Relaxed structures from a DFT study of gaseous RuFCl3; name: trichlorofluororuthenium

They can include metastable forms and fragments. An ion may have rearranged or come apart. Learned potentials proposed many of the starting structures.

The neutral form of RuFCl3 (3 Cl, 1 F and 1 Ru atoms, singlet), relaxed in ωB97X-D3(BJ):
5
pbc="F F F"
Ru -0.046 0.032 0.168
F -0.516 0.358 1.884
Cl -1.524 -1.062 -0.976
Cl 0.323 1.809 -1.016
Cl 1.763 -1.138 -0.059

The cation of RuFCl3 (3 Cl, 1 F and 1 Ru atoms, charge +1, doublet), relaxed in ωB97X-D3(BJ):
5
pbc="F F F"
Ru -0.105 -0.011 0.16
F -0.347 0.347 1.873
Cl -1.511 -1.083 -0.981
Cl 0.235 1.775 -0.925
Cl 1.728 -1.029 -0.127

The anion of RuFCl3 (3 Cl, 1 F and 1 Ru atoms, charge -1, quartet), relaxed in ωB97X-D3(BJ):
5
pbc="F F F"
Ru 0.027 0.027 0.044
F 0.873 0.924 1.472
Cl -0.977 -1.05 -1.681
Cl -0.175 2.034 -1.034
Cl 0.252 -1.936 1.198
